Relaxed point defects in CuYP2S6 (P21)

Each is one defect in a periodic cell, named by the atoms that it adds and removes. Nearby atoms may have rearranged, and its site needn't be the most stable one. Unless it was free, the lattice is the bulk crystal's, which may come from another functional.

P in place of one S atom (Cu6P13S35Y6, charge -3), relaxed in r2SCAN:
60
Lattice="6.5124 7.3274 -0.09 6.3335 0 9.3706 6.6912 -7.3274 -9.5506" pbc="T T T"
P 5.625 -5.902 -7.824
S 7.337 -5.353 -7.009
S 12.473 -1.733 -6.832
P 11.186 -0.251 -6.795
Cu 9.968 -4.598 -5.831
S 10.709 0.646 -5.02
S 9.007 -2.971 -4.692
Cu 16.106 -0.914 -4.078
Cu 9.687 -0.978 -3.93
S 7.304 2.017 -2.97
P 8.59 3.506 -3.03
P 8.641 -3.863 -2.874
S 13.909 1.945 -2.929
S 12.475 -1.473 -2.595
S 5.935 -1.667 -2.508
S 15.715 -0.766 -1.878
P 7.595 5.158 -1.909
P 14.136 -2.208 -1.753
S 10.177 2.988 -1.846
S 10.251 -4.278 -1.704
P 7.654 -2.238 -1.713
S 2.644 -0.79 -1.705
S 9.15 -0.777 -1.74
S 12.242 -6.754 -0.299
S 5.662 0.561 -0.219
Y 14.98 1.482 -0.163
S 12.357 0.782 -0.117
Y 1.811 1.666 -0.106
Y 8.349 1.67 -0.15
S 7.203 4.318 -0.1
Y 11.353 -1.898 -0.031
S 7.351 -3.081 0.129
P 13.896 -3.053 0.109
Y 4.573 -2.221 0.057
S 15.977 -0.822 1.348
S 9.461 -0.441 1.445
S 9.873 3.159 1.358
S 10.501 -4.444 1.491
S 2.751 -0.622 1.527
S 3.827 2.883 1.524
P 5.337 1.44 1.584
P 12.303 1.81 1.778
S 7.013 2.111 2.37
S 14.17 1.316 2.549
S 5.581 -1.697 2.74
S 12.139 -1.563 2.709
P 4.333 -0.173 2.725
P 11.049 0.098 2.666
Cu 15.952 2.51 3.419
Cu 9.682 2.779 3.547
S 3.919 0.73 4.514
S 10.418 0.855 4.478
S 8.883 -2.938 4.656
S 8.747 4.437 4.694
Cu 9.485 -0.907 5.45
S 7.143 2.024 6.545
P 8.375 3.569 6.5
S 12.26 5.842 6.646
S 10.026 3.018 7.604
Y 10.98 5.208 9.224

P in place of one S atom (Cu6P13S35Y6, charge +2, atomic moments summing to 0.8 μB), relaxed in r2SCAN:
60
Lattice="6.5124 7.3274 -0.09 6.3335 0 9.3706 6.6912 -7.3274 -9.5506" pbc="T T T"
S 7.203 -5.22 -7.113
S 12.342 -1.64 -6.831
P 11.055 -0.155 -6.838
Cu 10.384 -4.613 -5.744
S 10.594 0.792 -5.076
P 10.084 -3.125 -4.173
Cu 9.903 -0.884 -3.818
S 13.862 1.882 -2.978
P 8.494 -3.876 -2.92
S 7.338 1.95 -2.886
P 8.578 3.476 -2.936
S 5.925 -1.597 -2.595
S 12.48 -1.411 -2.623
S 10.479 -4.029 -2.196
P 14.161 -2.165 -1.873
P 7.593 -2.215 -1.767
S 15.698 -0.756 -1.833
P 7.604 5.118 -1.799
S 2.614 -0.775 -1.677
S 9.137 -0.814 -1.702
S 10.19 3.035 -1.744
S 12.149 -6.716 -0.377
S 5.666 0.622 -0.255
S 12.105 0.681 -0.285
S 13.825 -3.03 -0.052
Y 14.711 1.48 -0.149
Y 1.783 1.592 -0.106
Y 8.301 1.635 -0.149
S 7.317 -3.101 0.043
Y 4.628 -2.069 -0.015
Y 11.235 -1.967 -0.038
Y 4.675 5.237 -0.032
S 7.315 4.298 0.054
S 10.294 -4.447 1.318
S 15.786 -0.686 1.383
P 11.857 -5.863 1.452
S 9.301 -0.622 1.501
S 10.318 2.92 1.532
S 2.788 -0.647 1.586
P 5.378 1.441 1.587
P 11.828 1.502 1.578
S 3.826 2.86 1.562
S 13.569 2.092 2.324
S 7.056 2.102 2.389
S 12.173 -1.662 2.642
S 5.706 -1.701 2.655
P 4.428 -0.212 2.72
P 10.889 -0.164 2.71
Cu 16.252 2.772 3.441
Cu 9.851 2.712 3.738
S 10.468 0.707 4.508
S 4.088 0.634 4.562
S 8.79 -2.956 4.722
S 8.816 4.402 4.713
Cu 9.431 -0.965 5.49
Cu 9.492 6.383 5.519
S 7.101 2.029 6.547
P 8.396 3.512 6.506
S 12.226 5.719 6.789
S 9.986 3.016 7.697

S in place of one Y atom (Cu6P12S37Y5, charge +1), loosely relaxed in r2SCAN:
60
Lattice="6.5124 7.3274 -0.09 6.3335 0 9.3706 6.6912 -7.3274 -9.5506" pbc="T T T"
Y 11.414 -2.034 -9.517
S 7.325 -5.294 -7.064
S 12.525 -1.67 -6.842
P 11.153 -0.252 -6.791
Cu 9.978 -4.602 -5.769
S 10.735 0.626 -4.968
S 8.825 -3.041 -4.708
Cu 9.603 -1.031 -4.033
P 8.631 3.493 -2.955
S 7.363 1.987 -2.905
S 13.736 1.98 -2.907
P 8.655 -3.789 -2.819
S 5.947 -1.594 -2.595
S 12.433 -1.56 -2.608
P 14.143 -2.242 -1.877
S 15.711 -0.87 -1.89
S 10.234 -4.399 -1.803
S 9.184 -0.785 -1.8
P 7.656 5.145 -1.825
P 7.616 -2.158 -1.704
S 2.672 -0.755 -1.71
S 10.215 3.04 -1.73
S 14.078 1.374 -0.933
S 12.214 -6.694 -0.307
S 12.227 0.796 -0.3
S 5.669 0.67 -0.232
Y 8.31 1.653 -0.186
Y 11.178 -2.204 -0.093
Y 1.827 1.577 -0.053
S 13.854 -3.075 -0.04
Y 4.699 -2.017 -0.025
S 7.369 4.316 0.025
S 7.344 -2.891 0.14
S 9.478 -0.5 1.347
P 11.902 -5.871 1.55
S 10.426 -4.446 1.53
S 15.879 -0.774 1.491
S 10.331 2.982 1.492
S 2.83 -0.63 1.561
P 5.395 1.495 1.618
S 3.87 2.914 1.605
P 11.971 1.712 1.7
S 7.118 2.097 2.376
S 12.284 -1.601 2.532
P 11.028 -0.095 2.63
S 13.535 2.373 2.571
S 5.69 -1.658 2.748
P 4.424 -0.157 2.746
Cu 16.392 2.612 3.599
Cu 9.926 2.694 3.711
S 3.953 0.726 4.538
S 10.564 0.677 4.464
S 8.916 -2.987 4.703
S 8.889 4.365 4.73
Cu 9.544 -0.995 5.471
Cu 9.493 6.375 5.515
S 7.168 1.959 6.517
P 8.433 3.46 6.53
S 12.276 5.76 6.784
S 10.023 3.009 7.723

S in place of one Y atom (Cu6P12S37Y5, charge -1), loosely relaxed in r2SCAN:
60
Lattice="6.5124 7.3274 -0.09 6.3335 0 9.3706 6.6912 -7.3274 -9.5506" pbc="T T T"
Y 11.351 -2.096 -9.573
P 5.646 -5.979 -7.836
S 7.263 -5.179 -7.045
S 12.459 -1.686 -6.775
P 11.099 -0.26 -6.775
Cu 9.993 -4.617 -5.76
S 10.602 0.762 -5.072
S 9.109 -2.89 -4.704
Cu 9.668 -0.877 -3.943
S 13.808 2.026 -3.155
P 8.444 -3.776 -2.979
P 8.633 3.443 -2.956
S 7.352 1.949 -2.86
S 12.48 -1.52 -2.658
S 5.908 -1.497 -2.585
P 14.202 -2.184 -1.904
S 15.723 -0.82 -1.882
S 10.267 -4.19 -1.828
S 9.167 -0.74 -1.763
P 7.642 5.091 -1.822
P 7.579 -2.135 -1.731
S 2.634 -0.796 -1.695
S 10.224 3.003 -1.732
S 12.329 -6.8 -0.286
S 9.417 -5.362 -0.319
S 5.665 0.654 -0.211
S 13.85 -3.042 -0.07
Y 11.315 -1.803 -0.102
S 12.469 0.701 -0.145
Y 1.859 1.624 -0.083
Y 8.364 1.595 -0.146
Y 4.67 -2.063 -0.024
S 7.336 4.264 0.029
S 7.267 -2.865 0.098
S 10.325 -4.486 1.323
S 15.868 -0.748 1.448
S 2.788 -0.597 1.538
S 9.337 -0.608 1.47
S 10.362 2.855 1.481
P 5.374 1.475 1.629
P 11.981 1.498 1.634
S 3.852 2.915 1.602
S 7.079 2.088 2.413
S 12.123 -1.735 2.649
S 5.611 -1.679 2.739
P 10.921 -0.156 2.699
P 4.373 -0.157 2.762
S 13.338 2.346 2.804
Cu 15.647 2.336 3.153
Cu 9.85 2.657 3.673
S 10.429 0.656 4.504
S 3.916 0.692 4.556
S 8.915 -3.077 4.702
S 8.815 4.312 4.689
Cu 9.421 -1.044 5.475
Cu 9.487 6.292 5.482
P 8.398 3.463 6.501
S 7.134 1.952 6.58
S 12.253 5.696 6.785
S 10.021 2.989 7.679

S in place of one Y atom (Cu6P12S37Y5, charge -3), loosely relaxed in r2SCAN:
60
Lattice="6.5124 7.3274 -0.09 6.3335 0 9.3706 6.6912 -7.3274 -9.5506" pbc="T T T"
Y 11.399 -2.023 -9.504
P 5.637 -5.834 -7.816
S 7.408 -5.234 -7.102
S 12.706 -1.632 -6.837
P 11.326 -0.22 -6.72
Cu 10.117 -4.571 -5.743
Cu 10.258 2.669 -5.744
S 10.975 0.716 -4.911
S 9.236 -2.822 -4.718
Cu 9.909 -0.894 -3.848
S 7.454 -5.279 -3.321
P 8.696 -3.838 -2.977
S 7.29 1.963 -2.955
P 8.576 3.453 -3.006
S 12.5 -1.576 -2.661
S 5.896 -1.571 -2.641
S 15.955 -0.766 -1.862
P 7.63 5.103 -1.853
P 7.591 -2.26 -1.827
S 9.116 -0.766 -1.753
S 10.172 2.987 -1.817
S 10.215 -4.182 -1.693
P 14.223 -1.923 -1.693
S 2.629 -0.798 -1.713
S 12.281 -6.718 -0.279
S 13.836 0.312 -0.288
S 5.634 0.639 -0.28
S 11.915 0.885 -0.311
Y 11.24 -2.001 -0.156
Y 8.293 1.543 -0.236
Y 4.711 -2.075 -0.104
Y 1.817 1.68 -0.086
S 7.238 -3.061 -0.016
S 13.924 -3.025 0.044
S 7.326 4.234 -0.025
S 9.23 -0.675 1.437
S 10.503 -4.432 1.532
S 2.825 -0.623 1.482
S 10.107 2.98 1.472
P 5.362 1.462 1.576
S 3.906 2.93 1.603
S 16.022 -0.798 1.665
P 11.684 1.645 1.686
S 7.098 2.029 2.334
S 12.129 -1.507 2.623
S 13.255 2.269 2.589
S 5.645 -1.702 2.655
P 4.395 -0.181 2.708
P 10.761 -0.096 2.664
Cu 9.581 2.728 3.691
S 4.014 0.696 4.502
S 10.224 0.722 4.466
S 8.869 -3.046 4.646
S 8.728 4.434 4.779
Cu 9.389 -1.041 5.461
Cu 9.579 6.353 5.503
S 7.139 2.096 6.664
P 8.355 3.664 6.656
S 12.259 5.747 6.768
S 10.03 3.092 7.735

S in place of one Y atom (Cu6P12S37Y5, charge -5), loosely relaxed in r2SCAN:
60
Lattice="6.5124 7.3274 -0.09 6.3335 0 9.3706 6.6912 -7.3274 -9.5506" pbc="T T T"
Y 11.44 -2.025 -9.535
P 5.675 -5.841 -7.846
S 7.471 -5.296 -7.129
S 12.693 -1.642 -6.883
P 11.316 -0.217 -6.773
Cu 10.025 -4.535 -5.767
Cu 10.257 2.664 -5.771
S 10.973 0.698 -4.969
S 9.097 -2.757 -4.787
Cu 9.879 -0.883 -3.91
S 7.412 -5.215 -3.385
P 8.583 -3.715 -2.972
P 8.635 3.471 -3.011
S 7.403 1.94 -2.941
S 5.773 -1.568 -2.799
S 12.606 -1.361 -2.561
S 10.291 -4.074 -1.915
S 10.261 3.059 -1.85
P 7.652 5.107 -1.851
P 14.276 -2.052 -1.778
S 9.28 -0.711 -1.8
S 15.843 -0.734 -1.777
S 2.623 -0.794 -1.673
P 7.439 -2.288 -1.567
S 12.31 -6.705 -0.322
S 5.735 0.655 -0.31
Y 8.626 1.446 -0.262
Y 4.976 -2.105 -0.235
Y 11.061 -2.011 -0.177
S 11.507 0.788 -0.181
Y 1.877 1.632 -0.076
S 14.454 1.634 -0.068
S 7.314 4.185 -0.063
S 7.339 -3.81 0.003
S 13.89 -2.959 0.016
S 2.923 -0.664 1.429
S 10.592 -4.42 1.527
S 9.009 -0.865 1.469
P 5.435 1.462 1.533
S 10.099 3.075 1.549
S 16.026 -0.796 1.59
S 3.93 2.92 1.574
P 11.505 1.559 1.715
S 7.127 2.065 2.331
S 5.759 -1.668 2.646
S 11.958 -1.528 2.627
P 4.467 -0.184 2.664
P 10.519 -0.169 2.664
S 12.952 2.05 2.905
Cu 9.686 2.727 3.757
S 9.859 0.594 4.437
S 4.001 0.714 4.455
S 8.9 -3.046 4.635
S 8.835 4.46 4.791
Cu 9.582 6.437 5.571
Cu 9.987 -1.326 5.66
S 7.169 2.087 6.628
P 8.434 3.601 6.598
S 12.262 5.744 6.759
S 10.069 3.059 7.717

S in place of one Y atom (Cu6P12S37Y5, charge -2, atomic moments summing to 0.7 μB), loosely relaxed in r2SCAN:
60
Lattice="6.5124 7.3274 -0.09 6.3335 0 9.3706 6.6912 -7.3274 -9.5506" pbc="T T T"
Y 11.362 -2.025 -9.518
S 7.362 -5.269 -7.074
S 12.465 -1.606 -6.802
P 11.107 -0.165 -6.792
Cu 10.013 -4.62 -5.749
S 10.616 0.765 -5.032
S 9.088 -2.828 -4.816
Cu 9.718 -0.893 -3.911
S 7.028 -5.152 -3.345
P 8.332 -3.767 -3.153
P 8.611 3.464 -2.927
S 7.359 1.945 -2.836
S 12.408 -1.648 -2.607
S 5.886 -1.427 -2.563
S 10.089 -4.367 -2
P 14.156 -2.255 -1.877
S 15.66 -0.863 -1.883
P 7.564 -2.166 -1.791
P 7.633 5.092 -1.768
S 9.183 -0.803 -1.741
S 10.23 3.02 -1.749
S 2.643 -0.809 -1.648
S 15.731 1.719 -0.812
S 12.306 -6.734 -0.266
S 5.712 0.636 -0.186
S 12.319 0.653 -0.196
Y 8.424 1.56 -0.141
S 13.872 -3.082 -0.025
S 7.281 -2.969 0.02
Y 4.718 -2.07 -0.019
Y 11.29 -1.939 0.001
Y 1.85 1.584 -0.035
S 7.325 4.242 0.063
P 11.931 -5.822 1.546
S 10.534 -4.313 1.531
S 15.87 -0.707 1.454
S 9.345 -0.644 1.536
S 10.364 2.885 1.481
S 2.842 -0.643 1.56
P 5.41 1.47 1.647
P 11.979 1.5 1.602
S 3.9 2.906 1.612
S 7.123 2.072 2.428
S 12.23 -1.615 2.719
P 10.949 -0.121 2.723
S 13.427 2.274 2.681
S 5.678 -1.682 2.752
P 4.419 -0.175 2.777
Cu 15.87 2.53 3.321
Cu 9.812 2.685 3.661
S 10.428 0.706 4.519
S 3.942 0.684 4.569
S 8.813 -3.006 4.731
S 8.797 4.317 4.722
Cu 9.436 -1.001 5.511
Cu 9.458 6.311 5.492
P 8.403 3.428 6.527
S 7.167 1.896 6.574
S 12.257 5.72 6.83
S 10.021 2.994 7.718

S in place of one Y atom (Cu6P12S37Y5, charge -4, atomic moments summing to 0.6 μB), loosely relaxed in r2SCAN:
60
Lattice="6.5124 7.3274 -0.09 6.3335 0 9.3706 6.6912 -7.3274 -9.5506" pbc="T T T"
Y 11.435 -2.022 -9.534
P 5.649 -5.855 -7.843
S 7.435 -5.305 -7.114
S 12.667 -1.656 -6.89
P 11.294 -0.231 -6.773
Cu 10.034 -4.551 -5.762
Cu 10.266 2.655 -5.75
S 10.967 0.681 -4.959
S 9.047 -2.793 -4.793
Cu 9.847 -0.909 -3.949
S 7.432 -5.253 -3.288
P 8.603 -3.729 -2.958
P 8.641 3.482 -3.004
S 7.394 1.964 -2.941
S 5.798 -1.599 -2.786
S 12.58 -1.37 -2.57
S 10.332 -4.057 -1.941
P 14.244 -2.067 -1.782
S 9.185 -0.729 -1.836
S 15.817 -0.749 -1.768
S 10.253 3.056 -1.83
P 7.664 5.11 -1.84
P 7.494 -2.153 -1.656
S 2.66 -0.801 -1.649
S 12.292 -6.704 -0.322
S 5.738 0.655 -0.296
Y 4.954 -2.102 -0.193
Y 11.046 -2.047 -0.153
S 11.502 0.751 -0.219
Y 8.586 1.486 -0.235
S 14.47 1.696 -0.217
Y 1.859 1.636 -0.065
S 7.323 4.194 -0.051
S 13.855 -2.971 0.013
S 7.431 -3.747 0.092
S 2.935 -0.672 1.445
S 10.553 -4.438 1.534
S 9.014 -0.83 1.471
P 5.434 1.469 1.548
S 15.997 -0.805 1.594
S 3.923 2.914 1.583
S 10.151 3.062 1.551
P 11.546 1.524 1.672
S 7.132 2.082 2.332
S 5.776 -1.667 2.643
S 11.947 -1.561 2.625
P 4.476 -0.184 2.681
P 10.546 -0.167 2.658
S 13.07 1.963 2.781
Cu 9.664 2.751 3.739
S 9.96 0.643 4.435
S 4.014 0.705 4.475
S 8.934 -3.034 4.65
S 8.809 4.465 4.795
Cu 9.564 6.436 5.58
Cu 9.908 -1.24 5.657
S 7.17 2.063 6.63
P 8.418 3.591 6.598
S 12.289 5.762 6.764
S 10.054 3.071 7.729

S in place of one Cu atom (Cu5P12S37Y6, charge +1), loosely relaxed in r2SCAN:
60
Lattice="6.5124 7.3274 -0.09 6.3335 0 9.3706 6.6912 -7.3274 -9.5506" pbc="T T T"
S 7.209 -5.277 -7.081
S 12.284 -1.659 -6.903
P 11.031 -0.131 -6.831
S 10.215 -4.838 -5.622
S 10.68 0.771 -5.03
S 8.818 -2.677 -4.797
Cu 9.544 -0.777 -3.961
S 13.821 2.087 -3.096
P 8.532 -3.693 -3.047
P 8.576 3.49 -2.965
S 7.301 1.994 -2.897
S 12.445 -1.596 -2.707
S 5.882 -1.466 -2.564
S 10.161 -4.202 -1.888
P 14.124 -2.202 -1.877
S 15.638 -0.746 -1.87
P 7.604 -2.105 -1.825
S 9.146 -0.696 -1.752
S 10.195 3.019 -1.789
P 7.628 5.116 -1.783
S 2.638 -0.783 -1.645
S 12.113 -6.626 -0.376
S 12.192 0.634 -0.356
Y 14.827 1.664 -0.358
Y 17.705 -1.936 -0.217
S 5.659 0.67 -0.198
Y 8.355 1.617 -0.177
Y 4.671 -2.134 -0.085
Y 11.176 -2.037 -0.146
S 7.325 -3.011 -0.016
S 13.811 -3.043 -0.041
Y 1.735 1.552 -0.026
S 7.296 4.289 0.059
S 15.779 -0.592 1.335
S 10.316 -4.385 1.433
P 11.821 -5.821 1.488
S 9.329 -0.624 1.462
P 11.905 1.459 1.494
S 10.354 2.872 1.472
S 2.865 -0.774 1.654
P 5.494 1.328 1.697
S 3.774 2.66 1.847
S 13.614 2.121 2.231
S 7.127 2.059 2.476
S 5.834 -1.867 2.612
S 12.195 -1.695 2.573
P 4.551 -0.406 2.71
P 10.941 -0.187 2.652
Cu 16.349 2.755 3.552
Cu 9.92 2.662 3.683
S 10.543 0.667 4.465
S 4.338 0.405 4.593
S 8.8 -2.938 4.706
S 8.965 4.292 4.802
Cu 9.482 -0.965 5.515
Cu 9.541 6.316 5.526
S 7.237 1.948 6.609
P 8.472 3.474 6.612
S 12.251 5.743 6.806
S 10.024 3.049 7.927

S in place of one Cu atom (Cu5P12S37Y6, charge -1), loosely relaxed in r2SCAN:
60
Lattice="6.5124 7.3274 -0.09 6.3335 0 9.3706 6.6912 -7.3274 -9.5506" pbc="T T T"
Y 11.369 -2.095 -9.569
S 7.293 -5.245 -7.071
S 12.337 -1.695 -6.836
P 11.099 -0.167 -6.808
S 10.709 0.733 -5.007
S 9.749 -4.143 -4.933
S 8.387 -2.46 -4.853
Cu 9.424 -0.731 -3.957
P 8.689 -3.874 -3.142
S 7.371 1.963 -2.917
S 13.808 2.049 -2.936
P 8.634 3.476 -2.948
S 12.453 -1.579 -2.681
S 5.965 -1.587 -2.551
P 14.16 -2.213 -1.915
S 15.698 -0.801 -1.886
P 7.692 -2.261 -1.815
S 10.229 3.016 -1.75
P 7.66 5.106 -1.788
S 10.187 -4.249 -1.684
S 2.673 -0.791 -1.665
S 9.182 -0.757 -1.718
S 12.241 -6.74 -0.31
S 12.216 0.606 -0.315
Y 14.851 1.658 -0.307
S 5.722 0.598 -0.227
Y 8.348 1.579 -0.164
S 13.859 -3.054 -0.073
Y 11.188 -2.079 -0.141
Y 1.865 1.598 -0.069
Y 4.731 -2.057 -0.02
S 7.349 4.265 0.047
S 7.357 -3.041 0.055
S 15.847 -0.6 1.339
P 11.929 -5.87 1.512
S 10.398 -4.441 1.465
S 9.326 -0.645 1.475
P 11.917 1.451 1.521
S 3.892 2.872 1.493
S 10.386 2.871 1.48
S 2.856 -0.644 1.579
P 5.381 1.474 1.603
S 13.619 2.072 2.304
S 7.105 2.1 2.365
S 5.745 -1.705 2.617
S 12.179 -1.696 2.591
P 10.926 -0.185 2.657
P 4.473 -0.197 2.775
Cu 16.432 2.732 3.574
Cu 9.869 2.657 3.672
S 10.537 0.678 4.47
S 4.173 0.531 4.62
S 8.869 -2.963 4.715
S 8.816 4.313 4.677
Cu 9.515 -0.977 5.515
Cu 9.601 6.227 5.499
P 8.413 3.453 6.49
S 7.148 1.949 6.579
S 12.287 5.723 6.798
S 10.028 3.006 7.663

S in place of one Cu atom (Cu5P12S37Y6, charge -3), loosely relaxed in r2SCAN:
60
Lattice="6.5124 7.3274 -0.09 6.3335 0 9.3706 6.6912 -7.3274 -9.5506" pbc="T T T"
Y 11.396 -2.004 -9.492
S 9.812 -3.602 -7.923
S 7.199 -5.142 -6.932
S 12.27 -1.551 -6.781
P 11.024 -0.03 -6.783
S 10.71 -4.612 -6.385
S 10.563 0.828 -4.984
S 8.877 -2.772 -4.768
Cu 9.503 -0.811 -3.97
P 8.638 -3.754 -3.054
S 13.985 1.966 -3.081
S 7.219 2.052 -2.875
P 8.553 3.495 -2.907
S 12.469 -1.515 -2.788
S 5.883 -1.868 -2.749
P 7.593 -2.248 -1.859
P 14.104 -2.226 -1.928
S 10.252 -4.233 -1.837
S 9.092 -0.758 -1.777
S 15.676 -0.842 -1.844
S 10.159 2.948 -1.794
P 7.674 5.144 -1.697
S 2.709 -0.789 -1.6
Y 14.882 1.654 -0.362
S 12.212 0.618 -0.345
S 12.284 -6.642 -0.222
Y 11.124 -2.023 -0.21
S 6.023 0.167 -0.238
Y 8.22 1.513 -0.16
S 13.647 -3.051 -0.135
S 7.364 -3.116 -0.02
Y 4.742 -2.05 -0.014
S 7.365 4.266 0.122
Y 1.998 1.671 0.2
S 15.811 -0.409 1.315
S 10.335 -4.348 1.442
S 10.328 2.827 1.447
S 9.33 -0.705 1.476
P 11.865 1.458 1.497
P 11.887 -5.761 1.568
S 2.935 -0.625 1.669
P 5.247 1.587 1.754
S 7.2 2.07 2.326
S 13.581 2.094 2.252
S 5.755 -1.899 2.631
S 12.227 -1.687 2.581
P 10.929 -0.217 2.641
P 4.646 -0.268 2.844
Cu 9.401 2.425 3.519
Cu 16.282 2.816 3.542
S 10.474 0.65 4.437
S 8.752 -2.911 4.751
S 4.349 0.292 4.76
S 8.802 4.208 4.753
Cu 9.505 -0.975 5.563
Cu 9.646 6.079 5.575
P 8.434 3.405 6.583
S 7.215 1.877 6.73
S 12.314 5.803 6.889
S 10.05 3.031 7.801

S in place of one Cu atom (Cu5P12S37Y6, charge -2, atomic moments summing to 0.6 μB), loosely relaxed in r2SCAN:
60
Lattice="6.5124 7.3274 -0.09 6.3335 0 9.3706 6.6912 -7.3274 -9.5506" pbc="T T T"
S 10.06 -3.893 -8.243
S 7.22 -5.194 -7.045
S 12.27 -1.573 -6.846
P 11.007 -0.068 -6.824
S 10.764 -4.644 -6.484
S 10.567 0.797 -5.021
S 8.877 -2.789 -4.78
Cu 9.504 -0.828 -3.974
P 8.584 -3.734 -3.051
S 13.875 2.033 -3.056
P 8.589 3.492 -2.881
S 12.391 -1.502 -2.773
S 7.276 2.026 -2.84
S 5.879 -1.623 -2.591
P 14.039 -2.233 -1.957
S 15.601 -0.837 -1.861
S 10.195 -4.221 -1.84
P 7.604 -2.186 -1.824
S 9.104 -0.716 -1.763
S 10.205 2.997 -1.744
P 7.671 5.121 -1.684
S 2.69 -0.779 -1.577
Y 14.856 1.654 -0.359
S 12.17 -6.622 -0.307
S 12.207 0.614 -0.335
S 13.623 -3.086 -0.161
Y 11.115 -2.031 -0.197
Y 17.704 -1.972 -0.204
S 5.835 0.446 -0.069
Y 8.291 1.561 -0.115
S 7.354 -3.055 0.01
Y 1.851 1.621 -0.01
Y 4.73 -2.025 0.054
S 7.343 4.286 0.146
S 15.778 -0.475 1.302
S 10.315 -4.357 1.445
P 11.855 -5.778 1.524
S 9.346 -0.686 1.491
P 11.9 1.446 1.511
S 10.371 2.839 1.474
S 2.969 -0.612 1.706
P 5.485 1.419 1.942
S 13.616 2.089 2.256
S 7.355 1.991 2.462
S 12.237 -1.707 2.581
S 5.769 -1.967 2.703
P 10.957 -0.222 2.659
P 4.645 -0.355 2.943
Cu 16.275 2.794 3.55
Cu 9.657 2.527 3.622
S 10.541 0.643 4.47
S 8.748 4.259 4.681
S 8.783 -2.92 4.78
S 4.322 0.291 4.815
Cu 9.493 -0.953 5.578
Cu 9.587 6.083 5.587
P 8.356 3.423 6.496
S 7.14 1.879 6.603
S 12.334 5.772 6.854
S 9.971 3.037 7.692

S in place of one P atom (Cu6P11S37Y6, charge +1), loosely relaxed in r2SCAN:
60
Lattice="6.5124 7.3274 -0.09 6.3335 0 9.3706 6.6912 -7.3274 -9.5506" pbc="T T T"
Y 11.373 -2.055 -9.563
S 7.269 -5.215 -7.072
S 12.373 -1.678 -6.842
P 11.114 -0.17 -6.786
Cu 10.052 -4.643 -5.746
S 10.697 0.702 -4.983
S 9.021 -2.935 -4.766
Cu 9.68 -0.95 -3.918
P 8.697 -3.976 -3.064
S 13.838 1.979 -3.039
S 7.337 1.996 -2.887
P 8.61 3.498 -2.94
S 5.932 -1.594 -2.556
S 12.434 -1.565 -2.648
P 14.151 -2.199 -1.886
S 15.679 -0.768 -1.859
S 10.217 -4.317 -1.785
S 7.629 -2.225 -1.801
S 9.161 -0.773 -1.764
P 7.641 5.142 -1.797
S 2.671 -0.767 -1.664
S 10.203 3.032 -1.73
S 12.193 -6.693 -0.311
S 12.197 0.64 -0.327
Y 14.881 1.562 -0.264
S 5.671 0.608 -0.211
Y 8.297 1.637 -0.152
Y 11.241 -2.038 -0.078
Y 1.826 1.613 -0.079
S 7.313 -3.106 0.047
S 13.857 -3.034 -0.042
Y 4.611 -2.064 0.047
S 7.342 4.311 0.051
S 15.834 -0.627 1.403
P 11.9 -5.852 1.528
S 10.365 -4.429 1.478
S 9.361 -0.616 1.48
P 11.88 1.514 1.497
S 10.321 2.891 1.505
S 2.789 -0.62 1.603
P 5.378 1.461 1.626
S 3.848 2.887 1.592
S 13.591 2.271 2.188
S 7.082 2.101 2.392
S 12.245 -1.65 2.605
S 5.666 -1.692 2.712
P 10.967 -0.157 2.675
P 4.41 -0.176 2.775
Cu 16.378 2.695 3.595
Cu 9.878 2.689 3.718
S 10.561 0.698 4.484
S 4.023 0.692 4.584
S 8.871 -2.956 4.724
S 8.838 4.364 4.714
Cu 9.535 -0.966 5.516
Cu 9.497 6.352 5.502
P 8.427 3.489 6.515
S 7.162 1.982 6.575
S 12.268 5.77 6.803
S 10.028 3.041 7.719

S in place of one P atom (Cu6P11S37Y6, charge +3), loosely relaxed in r2SCAN:
60
Lattice="6.5124 7.3274 -0.09 6.3335 0 9.3706 6.6912 -7.3274 -9.5506" pbc="T T T"
P 5.817 -6.043 -7.819
S 7.422 -5.266 -7.021
S 12.488 -1.767 -6.797
P 11.25 -0.256 -6.768
Cu 10.069 -4.585 -5.712
S 9.459 -2.298 -5.031
S 10.792 0.795 -5.026
Cu 9.073 -0.149 -3.879
S 9.698 -3.72 -3.68
S 7.582 1.638 -3.125
P 8.642 3.369 -3.063
S 7.783 -4.25 -2.992
S 12.418 -1.651 -2.606
S 5.725 -1.623 -2.604
P 14.177 -2.179 -1.852
S 8.98 -1.161 -1.868
P 7.542 4.957 -1.883
P 7.338 -2.448 -1.85
S 15.617 -0.654 -1.85
S 10.181 2.929 -1.792
S 2.535 -0.922 -1.735
S 10.356 -4.366 -0.693
S 12.383 -6.86 -0.274
S 5.605 0.589 -0.257
S 12.163 0.701 -0.336
Y 8.313 1.43 -0.178
Y 1.934 1.565 -0.125
S 7.266 4.085 -0.054
S 7.111 -3.157 0.038
S 14.011 -3.014 0.012
Y 4.512 -2.129 -0.034
Y 11.424 -1.978 -0.014
Y 14.737 1.538 0.015
Y 4.674 5.199 -0.046
S 10.557 -4.525 1.38
S 9.356 -0.756 1.419
S 15.941 -0.655 1.456
P 11.808 1.475 1.543
S 10.258 2.849 1.481
S 2.741 -0.67 1.553
P 5.402 1.376 1.608
S 3.878 2.848 1.633
S 7.127 1.942 2.37
S 13.496 2.088 2.413
S 5.593 -1.775 2.706
S 12.24 -1.638 2.687
P 4.373 -0.248 2.704
P 10.887 -0.202 2.686
Cu 16.303 2.647 3.526
Cu 9.769 2.679 3.686
S 4.006 0.649 4.521
S 10.387 0.669 4.457
S 8.768 -3.006 4.609
S 8.829 4.386 4.727
Cu 9.378 -1.024 5.443
Cu 9.47 6.377 5.513
P 8.442 3.512 6.529
S 7.17 2.01 6.618
S 12.183 5.628 6.733
S 10.07 3.015 7.687
